Relaxed structures from a DFT study of a Si vacancy near the interface of SiO2 on the polar faces of 4H-SiC

They can include metastable forms and reference structures, such as a clean host or a free molecule. Learned potentials proposed many of the starting structures, and made any amorphous part.

A periodic cell (C91H8O63Si119, charge +1, net moment 1 μB), relaxed in r2SCAN:
281
Lattice="11.0972 0 0 -0.4268 11.089 0 -0.8096 0.6209 25.9901" pbc="T T T"
C 4.044 4.607 0.505
C 3.154 7.605 0.642
C 7.956 1.01 0.749
C 4.922 1.608 0.651
C 0.961 5.269 0.736
C 6.142 6.833 0.708
C 8.265 8.993 0.719
C 10.839 0.063 0.801
C 1.873 2.34 0.772
C 10.006 3.009 0.8
C 7.02 3.857 0.773
C 9.172 6.031 0.815
C 0.171 8.256 0.829
C 5.305 9.793 0.802
C 2.311 10.532 0.777
Si 3.613 2.868 1.232
Si 2.742 5.829 1.168
Si 6.585 2.144 1.346
Si 5.721 5.097 1.284
Si 7.841 7.285 1.344
Si 4.865 8.063 1.333
Si 7.037 10.296 1.291
Si 1.45 0.621 1.405
Si 0.597 3.543 1.382
Si 8.726 4.277 1.38
Si -0.242 6.552 1.439
Si 1.881 8.799 1.363
Si 9.965 9.448 1.408
Si 4.03 11.019 1.369
Si 9.625 1.324 1.517
C 2.736 5.824 3.127
C 6.587 2.123 3.236
C 3.606 2.871 3.164
C 5.707 5.079 3.188
C 7.849 7.272 3.242
C 4.864 8.055 3.221
C 7.052 10.287 3.226
C 1.453 0.626 3.293
C 0.614 3.578 3.262
C 8.724 4.316 3.255
C -0.236 6.529 3.308
C 1.878 8.795 3.266
C 9.98 9.445 3.326
C 4.034 11.015 3.25
C 9.601 1.34 3.359
Si 5.297 3.355 3.837
Si 2.333 4.105 3.818
Si 7.415 5.541 3.834
Si 4.437 6.322 3.815
Si 1.487 7.055 3.844
Si 6.578 8.552 3.827
Si 6.176 0.403 3.867
Si 3.177 1.152 3.864
Si 0.208 1.873 3.931
Si 8.292 2.592 3.89
Si 10.434 4.795 3.876
Si 9.544 7.719 3.912
Si 3.59 9.294 3.869
Si 0.568 9.998 3.949
Si 8.759 10.7 3.968
C 5.311 3.363 5.739
C 2.341 4.127 5.731
C 7.434 5.556 5.723
C 4.442 6.343 5.72
C 1.454 7.087 5.738
C 6.613 8.556 5.722
C 6.214 0.388 5.757
C 3.19 1.159 5.765
C 0.209 1.909 5.803
C 8.3 2.6 5.769
C 10.422 4.826 5.753
C 3.571 9.307 5.761
C 0.443 10.039 5.883
C 8.897 10.665 5.886
Si -0.206 6.514 6.348
Si 7.834 7.274 6.312
Si 1.478 0.685 6.429
Si 9.606 1.393 6.41
Si 6.59 2.122 6.382
Si 3.612 2.887 6.389
Si 0.648 3.627 6.388
Si 8.717 4.326 6.374
Si 5.711 5.096 6.358
Si 2.753 5.843 6.383
Si 4.868 8.066 6.37
Si 1.846 8.82 6.412
Si 7.086 10.258 6.416
Si 4.053 11.019 6.396
C 10.12 9.936 6.569
C 10.04 9.624 8.099
C 8.731 4.37 8.24
C 5.733 5.128 8.232
C -0.236 6.625 8.196
C 7.906 7.358 8.172
C 1.494 0.706 8.303
C 9.584 1.423 8.268
C 6.585 2.139 8.259
C 3.621 2.905 8.284
C 0.646 3.655 8.257
C 2.76 5.864 8.27
C 4.894 8.082 8.253
C 1.916 8.818 8.278
C 7.023 10.297 8.285
C 4.045 11.035 8.286
Si 6.994 3.87 8.839
Si 9.163 6.126 8.811
Si 0.189 8.359 8.838
Si 8.338 9.088 8.836
Si -0.222 0.224 8.908
Si 7.883 0.94 8.922
Si 4.888 1.669 8.945
Si 1.921 2.432 8.936
Si 10.043 3.131 8.86
Si 4.038 4.628 8.919
Si 1.057 5.373 8.898
Si 6.174 6.852 8.863
Si 3.194 7.586 8.915
Si 5.319 9.802 8.922
Si 2.341 10.55 8.921
C 10.057 3.122 10.713
C 6.989 3.869 10.684
C 9.166 6.14 10.651
C 0.186 8.335 10.739
C 8.324 9.073 10.744
C 7.886 0.948 10.823
C 1.914 2.442 10.833
C 4.044 4.637 10.819
C 1.051 5.378 10.802
C 6.183 6.857 10.758
C 3.199 7.593 10.812
C 5.319 9.806 10.819
C 2.336 10.552 10.8
C -0.659 11.303 10.793
C 4.886 1.674 10.868
Si 8.736 4.378 11.103
Si 1.481 0.704 11.414
Si 5.78 5.119 11.386
Si -0.258 6.597 11.378
Si 7.897 7.33 11.367
Si 1.896 8.827 11.404
Si 10.022 9.574 11.386
Si 7.035 10.301 11.426
Si 9.593 1.452 11.459
Si 6.611 2.186 11.457
Si 3.608 2.927 11.508
Si 0.607 3.652 11.46
Si 2.768 5.872 11.453
Si 4.911 8.084 11.458
Si 4.03 11.021 11.484
C 8.743 4.367 12.825
C 1.483 0.704 13.266
C 5.821 5.108 13.264
C -0.281 6.566 13.277
C 7.908 7.302 13.262
C 1.877 8.82 13.278
C 10.022 9.585 13.253
C 7.031 10.3 13.314
C 9.59 1.479 13.432
C 6.627 2.201 13.385
C 0.569 3.655 13.408
C 2.785 5.883 13.355
C 4.925 8.076 13.396
C 4.026 11.002 13.4
C 3.589 2.946 13.465
Si 10.2 4.825 13.85
Si 7.641 5.47 13.796
Si 9.601 7.844 13.838
Si 8.361 2.909 13.888
Si 4.558 6.323 13.924
Si 1.421 7.099 13.891
Si 0.622 10.071 13.884
Si 8.735 10.801 13.93
Si 6.177 0.448 13.965
Si 3.17 1.17 13.969
Si 0.232 1.9 13.999
Si 5.355 3.438 13.967
Si 2.251 4.221 14.048
Si 6.669 8.55 13.956
Si 3.558 9.235 14.029
C 8.725 4.446 15.149
H 1.252 7.17 15.337
O 9.543 7.967 15.468
O 0.673 10.235 15.529
O 6.069 0.449 15.579
O 2.962 1.045 15.598
O 5.522 3.651 15.595
O 4.793 6.184 15.552
O 6.994 8.58 15.586
O 3.322 8.95 15.641
O 8.739 10.537 15.56
O 0.436 1.684 15.657
O 1.991 4.5 15.661
Si 8.491 9.025 16.131
Si 1.534 0.565 16.229
H 8.707 4.49 16.235
Si 5.188 4.936 16.527
Si 6.224 0.754 17.147
H 10.402 1.769 17.121
Si 2.396 5.146 17.104
O 2.436 6.762 17.09
Si 3.076 8.258 17.109
O 7.447 1.793 17.32
O 3.879 4.583 17.406
O 4.883 1.454 17.747
O 6.276 5.303 17.656
O 8.76 8.964 17.696
O 1.646 0.429 17.829
O 4.54 8.189 17.776
O 6.087 10.408 17.855
O 10.009 1.524 17.97
O 2.087 9.121 18.057
O 1.5 4.588 18.33
Si 8.601 2.159 18.394
O 8.725 3.781 18.514
Si 5.581 9.071 18.628
O 8.957 6.486 18.696
Si 8.393 7.991 18.933
Si 1.478 10.336 18.941
O 6.78 8.067 19.032
Si 4.559 2.221 19.145
O 2.996 2.609 19.279
Si 5.885 5.049 19.253
O 5.495 3.491 19.4
Si 8.705 5.083 19.482
Si 1.881 3.706 19.653
H 4.83 5.939 19.729
O 0.068 10.024 19.657
O 8.149 1.465 19.789
O 4.859 9.562 19.974
O 7.23 5.24 20.135
O 0.526 2.998 20.197
O 2.51 10.677 20.165
O 4.974 1.172 20.297
O 9.045 8.596 20.269
O 9.798 4.868 20.647
Si 4.063 10.771 20.666
Si 10.087 9.697 20.817
O 2.43 4.656 20.88
Si 8.665 1.17 21.286
Si -0.519 3.601 21.294
O 9.249 10.989 21.317
O 9.524 2.475 21.746
O 1.048 6.704 21.76
O -0.248 9.023 22.083
O 7.353 0.93 22.231
Si 1.644 5.25 22.173
O 4.52 10.663 22.221
O 0.405 4.221 22.5
Si 0.18 7.635 22.76
Si 5.622 11.509 23.071
O 9.959 6.778 23.21
O 2.523 5.511 23.512
O 5.217 1.546 23.853
O 8.83 4.43 24.122
O 1.118 7.912 24.063
O 4.085 3.676 24.226
O 9.773 1.994 24.35
O 5.075 5.959 24.325
O 3.919 8.149 24.285
O 6.669 8.216 24.299
O 6.154 10.626 24.311
O 2.604 1.561 24.382
O 2.397 10.099 24.357
O 8.704 10.337 24.357
O -0.008 11.19 24.365
Si 9.588 5.852 24.472
Si 3.664 5.155 24.603
Si 4.062 2.18 24.752
Si 5.308 7.484 24.826
Si 2.426 8.541 24.775
Si 7.304 9.643 24.845
Si 1.494 11.293 24.92
Si 9.626 11.583 24.913
Si 8.797 3.086 25.058
O 7.447 2.101 25.342
O -0.1 5.637 25.298
O 8.552 6.745 25.361
H 0.978 2.956 25.667
H 6.24 4.463 25.668
H -0.662 8.839 25.723
H 4.481 10.436 25.698

A periodic cell (C91H8O63Si119, charge +1, net moment 1 μB), relaxed in r2SCAN:
281
Lattice="11.0972 0 0 -0.4268 11.089 0 -0.8096 0.6209 25.9901" pbc="T T T"
C 4.059 4.631 0.493
C 4.929 1.631 0.637
C 3.169 7.62 0.611
C 7.959 1.038 0.719
C 1.884 2.381 0.742
C 0.969 5.294 0.705
C 6.154 6.859 0.683
C 8.276 9.023 0.69
C 2.316 10.557 0.742
C 10.849 0.105 0.753
C 10.011 3.047 0.77
C 7.03 3.885 0.765
C 9.183 6.06 0.794
C 0.181 8.287 0.793
C 5.298 9.811 0.767
Si 3.624 2.896 1.219
Si 2.753 5.852 1.154
Si 7.027 10.317 1.248
Si 6.591 2.171 1.334
Si 5.734 5.127 1.279
Si 7.846 7.319 1.331
Si 4.873 8.081 1.316
Si 1.897 8.816 1.323
Si 4.029 11.04 1.347
Si 1.458 0.661 1.359
Si 0.601 3.574 1.368
Si 8.735 4.312 1.375
Si -0.225 6.584 1.417
Si 9.979 9.497 1.369
Si 9.632 1.361 1.477
C 2.748 5.839 3.115
C 1.468 0.67 3.239
C 6.595 2.146 3.225
C 3.619 2.895 3.152
C 0.619 3.606 3.25
C 5.726 5.106 3.183
C 7.869 7.313 3.211
C 4.875 8.067 3.204
C 1.906 8.798 3.212
C 7.029 10.304 3.171
C 4.032 11.031 3.23
C 9.604 1.388 3.313
C 8.735 4.354 3.252
C -0.216 6.564 3.266
C 10.001 9.515 3.275
Si 6.168 0.424 3.849
Si 3.183 1.178 3.845
Si 5.308 3.383 3.831
Si 2.34 4.123 3.811
Si 7.434 5.591 3.843
Si 4.446 6.337 3.813
Si 1.497 7.071 3.84
Si 6.587 8.567 3.821
Si 0.21 1.893 3.906
Si 8.298 2.629 3.879
Si 10.444 4.842 3.88
Si 9.573 7.791 3.869
Si 3.603 9.303 3.854
Si 0.626 10.029 3.865
Si 8.718 10.751 3.882
C 6.158 0.415 5.746
C 5.315 3.375 5.735
C 2.347 4.122 5.727
C 7.431 5.583 5.738
C 4.453 6.336 5.721
C 1.498 7.066 5.74
C 9.532 7.601 5.703
C 6.583 8.558 5.726
C 0.819 10.086 5.712
C 8.576 10.889 5.721
C 3.193 1.181 5.752
C 0.205 1.9 5.786
C 8.296 2.636 5.763
C 10.448 4.84 5.762
C 3.615 9.295 5.752
Si 1.485 0.683 6.418
Si 9.598 1.406 6.405
Si 6.588 2.132 6.378
Si 3.618 2.894 6.388
Si 0.65 3.626 6.384
Si 8.733 4.365 6.374
Si 5.725 5.102 6.362
Si 2.766 5.836 6.382
Si -0.194 6.571 6.386
Si 7.846 7.321 6.378
Si 4.883 8.053 6.374
Si 1.915 8.774 6.404
Si 6.995 10.257 6.415
Si 4.028 11.018 6.392
C 8.731 4.362 8.249
C 5.725 5.11 8.245
C 7.854 7.329 8.243
C 1.483 0.679 8.297
C 9.577 1.402 8.266
C 6.582 2.126 8.26
C 3.616 2.888 8.286
C 0.647 3.63 8.261
C 2.761 5.84 8.281
C -0.208 6.576 8.252
C 4.885 8.061 8.268
C 1.914 8.793 8.285
C 7.003 10.279 8.294
C 4.03 11.02 8.287
C 10.008 9.54 8.456
Si 6.993 3.858 8.845
Si 9.163 6.116 8.836
Si 7.874 0.919 8.925
Si 4.883 1.652 8.946
Si 1.915 2.407 8.937
Si 10.041 3.116 8.864
Si 4.035 4.607 8.928
Si 1.058 5.344 8.924
Si 6.159 6.827 8.901
Si 3.192 7.561 8.929
Si 0.214 8.287 8.898
Si 8.274 9.04 8.903
Si 5.3 9.782 8.934
Si 2.33 10.523 8.924
Si -0.657 11.291 8.911
C 10.051 3.101 10.721
C 6.983 3.851 10.694
C 9.161 6.123 10.682
C 7.877 0.925 10.832
C 1.908 2.414 10.838
C 4.037 4.612 10.833
C 1.052 5.345 10.829
C 6.163 6.83 10.794
C 3.193 7.569 10.831
C 0.195 8.296 10.799
C 8.289 9.046 10.808
C 5.305 9.785 10.834
C 2.325 10.527 10.809
C -0.668 11.284 10.811
C 4.879 1.653 10.873
Si 8.729 4.359 11.119
Si 1.473 0.681 11.425
Si 5.769 5.094 11.407
Si -0.26 6.562 11.414
Si 7.878 7.3 11.406
Si 1.897 8.803 11.434
Si 10.011 9.548 11.406
Si 9.583 1.433 11.47
Si 6.603 2.167 11.466
Si 3.601 2.905 11.516
Si 0.603 3.626 11.475
Si 2.764 5.846 11.473
Si 4.899 8.062 11.482
Si 7.014 10.284 11.456
Si 4.019 11.002 11.494
C 8.737 4.342 12.842
C 1.476 0.681 13.278
C 5.814 5.082 13.284
C -0.287 6.537 13.313
C 7.899 7.273 13.299
C 1.876 8.799 13.305
C 10.015 9.562 13.275
C 7.019 10.283 13.341
C 9.583 1.456 13.443
C 6.618 2.179 13.396
C 0.564 3.629 13.423
C 2.782 5.862 13.375
C 4.918 8.057 13.42
C 4.017 10.982 13.411
C 3.582 2.923 13.475
Si 7.634 5.441 13.82
Si 8.352 2.883 13.903
Si 10.193 4.797 13.872
Si 4.553 6.301 13.944
Si 1.419 7.076 13.916
Si 9.594 7.821 13.867
Si 0.615 10.049 13.903
Si 8.727 10.781 13.948
Si 6.165 0.431 13.982
Si 3.162 1.15 13.98
Si 0.225 1.877 14.011
Si 5.346 3.415 13.983
Si 6.66 8.53 13.984
Si 2.245 4.198 14.063
Si 3.554 9.218 14.051
C 8.717 4.412 15.168
H 1.255 7.152 15.362
O 9.536 7.955 15.496
O 0.668 10.218 15.547
O 6.049 0.434 15.595
O 2.957 1.03 15.609
O 5.51 3.627 15.612
O 4.792 6.165 15.57
O 6.987 8.57 15.614
O 8.732 10.526 15.578
O 0.431 1.665 15.668
O 1.987 4.482 15.675
O 3.321 8.942 15.663
Si 1.531 0.55 16.242
Si 8.485 9.016 16.154
H 8.696 4.453 16.254
Si 5.183 4.915 16.543
H 10.399 1.759 17.115
Si 2.392 5.132 17.117
O 2.436 6.748 17.105
Si 3.076 8.244 17.128
Si 6.218 0.747 17.16
O 7.445 1.786 17.314
O 3.873 4.567 17.423
O 6.273 5.283 17.67
O 8.754 8.967 17.719
O 4.881 1.452 17.76
O 4.541 8.176 17.791
O 1.224 11.51 17.84
O 6.081 10.403 17.872
O 10.007 1.524 17.968
O 2.088 9.109 18.075
O 1.492 4.577 18.34
Si 8.598 2.156 18.389
O 8.721 3.779 18.514
Si 5.576 9.064 18.644
O 8.949 6.485 18.7
Si 8.388 7.989 18.951
Si 1.474 10.327 18.951
O 6.776 8.063 19.054
Si 4.554 2.214 19.159
O 2.991 2.598 19.287
Si 5.883 5.039 19.269
O 5.489 3.483 19.423
Si 8.703 5.08 19.483
O 0.055 10.018 19.647
Si 1.878 3.696 19.662
H 4.832 5.934 19.741
O 8.141 1.46 19.779
O 4.845 9.552 19.985
O 7.232 5.231 20.145
O 0.525 2.989 20.207
O 2.497 10.668 20.182
O 4.965 1.161 20.307
O 9.042 8.588 20.288
O 9.805 4.872 20.64
Si 4.052 10.762 20.678
Si 10.084 9.7 20.817
O 2.43 4.65 20.884
Si 8.66 1.173 21.276
Si -0.522 3.604 21.295
O 9.247 10.995 21.31
O 9.511 2.483 21.733
O 1.052 6.707 21.747
O -0.231 9.041 22.077
O 7.347 0.932 22.217
Si 1.644 5.253 22.171
O 4.515 10.658 22.231
O 0.4 4.228 22.501
Si 0.192 7.647 22.745
Si 5.619 11.518 23.064
O 9.962 6.802 23.19
O 2.523 5.519 23.508
O 5.22 1.563 23.837
O 1.133 7.919 24.044
O 8.828 4.46 24.089
O 4.106 3.699 24.215
O 9.768 2.029 24.314
O 5.082 5.984 24.303
O 3.936 8.178 24.254
O 6.683 8.238 24.272
O 2.393 10.116 24.323
O 8.711 10.368 24.323
O 6.159 10.648 24.307
O -0.001 11.23 24.323
O 2.615 1.586 24.358
Si 9.59 5.876 24.449
Si 3.677 5.176 24.592
Si 4.07 2.203 24.738
Si 2.44 8.558 24.746
Si 5.32 7.509 24.802
Si 7.317 9.666 24.821
Si 1.5 11.317 24.886
Si 9.632 11.619 24.872
Si 8.796 3.12 25.029
O 7.443 2.139 25.316
O -0.096 5.664 25.273
O 8.556 6.764 25.345
H 0.994 3.019 25.636
H 6.254 4.492 25.661
H -0.66 8.871 25.687
H 4.453 10.442 25.664

A periodic cell (C91H8O63Si119, charge -1, net moment 1 μB), relaxed in r2SCAN:
281
Lattice="11.0972 0 0 -0.4268 11.089 0 -0.8096 0.6209 25.9901" pbc="T T T"
C 4.059 4.634 0.501
C 4.93 1.633 0.643
C 3.167 7.623 0.619
C 7.957 1.042 0.726
C 1.884 2.383 0.749
C 0.97 5.301 0.717
C 6.153 6.862 0.691
C 8.273 9.027 0.692
C 2.313 10.559 0.749
C 10.847 0.111 0.753
C 10.011 3.055 0.771
C 7.031 3.89 0.774
C 9.18 6.067 0.806
C 0.178 8.29 0.793
C 5.296 9.814 0.77
Si 3.622 2.896 1.234
Si 2.751 5.852 1.169
Si 6.595 2.174 1.348
Si 5.737 5.13 1.295
Si 7.85 7.322 1.347
Si 4.873 8.084 1.331
Si 1.89 8.816 1.339
Si 7.025 10.319 1.261
Si 1.455 0.662 1.375
Si 0.604 3.579 1.38
Si 8.736 4.32 1.389
Si -0.226 6.585 1.427
Si 9.979 9.5 1.378
Si 4.028 11.04 1.361
Si 9.631 1.368 1.484
C 2.75 5.841 3.12
C 1.462 0.669 3.246
C 6.593 2.149 3.232
C 3.619 2.896 3.158
C 5.728 5.111 3.191
C 7.87 7.321 3.22
C 4.874 8.071 3.211
C 1.901 8.8 3.218
C 7.025 10.309 3.171
C 4.028 11.033 3.237
C 9.602 1.394 3.311
C 0.617 3.609 3.255
C 8.735 4.359 3.259
C -0.218 6.572 3.272
C 9.995 9.522 3.261
Si 5.309 3.385 3.842
Si 2.339 4.124 3.819
Si 4.447 6.34 3.822
Si 1.493 7.073 3.848
Si 6.591 8.571 3.832
Si 6.167 0.424 3.859
Si 3.175 1.174 3.858
Si 0.208 1.892 3.916
Si 8.301 2.633 3.89
Si 10.447 4.849 3.893
Si 7.439 5.6 3.857
Si 9.582 7.806 3.895
Si 3.598 9.303 3.867
Si 0.613 10.023 3.892
Si 8.72 10.753 3.884
C 5.312 3.38 5.742
C 2.345 4.123 5.731
C 7.431 5.596 5.747
C 4.454 6.338 5.726
C 1.498 7.067 5.744
C 9.548 7.649 5.715
C 6.587 8.562 5.732
C 0.774 10.069 5.722
C 8.57 10.896 5.705
C 6.15 0.418 5.752
C 3.181 1.182 5.76
C 0.202 1.897 5.79
C 8.295 2.646 5.77
C 10.452 4.842 5.771
C 3.615 9.292 5.761
Si 1.468 0.658 6.409
Si 9.588 1.403 6.396
Si 6.586 2.136 6.374
Si 3.614 2.892 6.384
Si 0.642 3.624 6.381
Si 8.73 4.374 6.371
Si 5.729 5.108 6.36
Si 2.762 5.843 6.38
Si -0.212 6.593 6.378
Si 7.871 7.34 6.371
Si 4.887 8.062 6.37
Si 1.893 8.793 6.395
Si 6.999 10.268 6.405
Si 4.021 11.022 6.387
C 5.727 5.111 8.247
C 7.859 7.332 8.245
C 1.481 0.674 8.298
C 9.58 1.396 8.264
C 6.583 2.127 8.261
C 3.615 2.887 8.287
C 0.647 3.628 8.262
C 8.733 4.362 8.253
C 2.761 5.84 8.282
C -0.207 6.579 8.254
C 4.888 8.061 8.269
C 1.911 8.793 8.286
C 7.01 10.278 8.291
C 4.031 11.019 8.289
C 10.015 9.535 8.412
Si 6.996 3.859 8.838
Si 9.166 6.122 8.828
Si 7.878 0.915 8.912
Si 4.883 1.65 8.936
Si 1.91 2.398 8.926
Si 10.041 3.108 8.853
Si 4.035 4.609 8.918
Si 1.052 5.348 8.912
Si 6.168 6.832 8.891
Si 3.187 7.567 8.918
Si 0.187 8.313 8.883
Si 8.315 9.05 8.883
Si 5.308 9.783 8.923
Si 2.326 10.52 8.915
Si -0.665 11.249 8.891
C 10.051 3.101 10.718
C 6.986 3.85 10.694
C 9.163 6.123 10.683
C 7.879 0.923 10.83
C 1.91 2.411 10.837
C 4.039 4.609 10.831
C 1.054 5.342 10.827
C 6.165 6.829 10.794
C 3.195 7.566 10.83
C 0.203 8.288 10.804
C 8.285 9.044 10.808
C 5.307 9.784 10.832
C 2.325 10.524 10.811
C -0.665 11.287 10.811
C 4.881 1.65 10.872
Si 8.734 4.36 11.11
Si 1.469 0.677 11.415
Si 5.772 5.093 11.396
Si -0.254 6.565 11.403
Si 7.882 7.304 11.394
Si 1.895 8.797 11.425
Si 10.014 9.544 11.382
Si 7.021 10.277 11.444
Si 9.591 1.427 11.454
Si 6.608 2.163 11.452
Si 3.602 2.901 11.502
Si 0.605 3.623 11.46
Si 2.765 5.844 11.46
Si 4.902 8.06 11.468
Si 4.019 10.997 11.481
C 8.738 4.341 12.837
C 1.478 0.678 13.279
C 5.815 5.081 13.282
C -0.285 6.533 13.313
C 7.9 7.272 13.299
C 1.88 8.797 13.307
C 10.016 9.56 13.271
C 7.019 10.282 13.34
C 9.583 1.455 13.443
C 6.619 2.177 13.392
C 0.565 3.627 13.422
C 2.783 5.859 13.372
C 4.919 8.055 13.419
C 4.019 10.981 13.409
C 3.584 2.921 13.472
Si 7.636 5.441 13.811
Si 8.356 2.88 13.892
Si 10.195 4.795 13.864
Si 4.553 6.299 13.932
Si 1.42 7.074 13.906
Si 9.597 7.819 13.856
Si 0.615 10.045 13.893
Si 8.731 10.779 13.936
Si 6.169 0.428 13.969
Si 3.163 1.147 13.97
Si 0.224 1.874 14.001
Si 5.347 3.412 13.97
Si 2.248 4.194 14.05
Si 6.662 8.529 13.974
Si 3.556 9.218 14.04
C 8.717 4.407 15.163
H 1.264 7.146 15.355
O 9.539 7.951 15.493
O 0.671 10.212 15.546
O 6.053 0.435 15.59
O 2.961 1.029 15.607
O 5.507 3.62 15.608
O 4.786 6.163 15.568
O 6.987 8.569 15.613
O 8.734 10.526 15.575
O 0.428 1.661 15.669
O 1.999 4.476 15.674
O 3.33 8.947 15.665
Si 8.487 9.014 16.138
Si 1.533 0.546 16.228
H 8.697 4.448 16.249
Si 5.184 4.911 16.529
Si 6.215 0.751 17.148
H 10.392 1.738 17.087
Si 2.401 5.13 17.107
O 2.443 6.747 17.114
Si 3.079 8.245 17.118
O 7.44 1.79 17.32
O 3.882 4.569 17.429
O 6.276 5.279 17.662
O 8.754 8.967 17.71
O 4.879 1.46 17.752
O 4.542 8.176 17.795
O 1.227 11.506 17.833
O 6.074 10.412 17.877
O 10.01 1.53 17.953
O 2.092 9.103 18.077
O 1.499 4.58 18.336
Si 8.601 2.154 18.384
O 8.722 3.776 18.523
Si 5.576 9.068 18.641
O 8.949 6.485 18.701
Si 8.39 7.993 18.941
Si 1.478 10.327 18.943
O 6.778 8.069 19.052
Si 4.554 2.216 19.152
O 2.991 2.6 19.291
Si 5.882 5.04 19.256
O 5.487 3.484 19.425
Si 8.701 5.08 19.486
O 0.062 10.02 19.65
Si 1.88 3.704 19.66
H 4.833 5.936 19.731
O 8.154 1.452 19.775
O 4.847 9.551 19.987
O 7.227 5.234 20.139
O 0.524 2.998 20.2
O 2.502 10.671 20.175
O 4.969 1.161 20.296
O 9.047 8.59 20.278
O 9.802 4.874 20.644
Si 4.056 10.764 20.678
Si 10.09 9.696 20.818
O 2.432 4.653 20.883
Si 8.662 1.169 21.278
Si -0.52 3.606 21.297
O 9.25 10.991 21.307
O 9.515 2.481 21.723
O 1.048 6.701 21.75
O -0.23 9.03 22.073
O 7.343 0.934 22.206
Si 1.65 5.253 22.18
O 4.518 10.667 22.227
O 0.408 4.221 22.497
Si 0.192 7.64 22.758
Si 5.619 11.527 23.072
O 9.961 6.799 23.195
O 2.531 5.516 23.509
O 5.215 1.576 23.826
O 1.142 7.916 24.043
O 8.836 4.46 24.082
O 4.1 3.701 24.218
O 9.76 2.032 24.309
O 5.077 5.991 24.303
O 3.933 8.183 24.259
O 6.671 8.25 24.269
O 2.379 10.114 24.324
O 8.706 10.378 24.32
O 6.161 10.656 24.304
O -0.004 11.242 24.322
O 2.621 1.581 24.359
Si 9.588 5.877 24.468
Si 3.677 5.178 24.613
Si 4.07 2.206 24.754
Si 5.317 7.514 24.819
Si 2.44 8.561 24.766
Si 7.316 9.671 24.835
Si 1.495 11.319 24.902
Si 9.63 11.626 24.884
Si 8.796 3.126 25.039
O 7.44 2.149 25.314
O -0.093 5.668 25.273
O 8.54 6.759 25.343
H 0.995 3.02 25.644
H 6.254 4.497 25.669
H -0.657 8.871 25.687
H 4.444 10.444 25.668
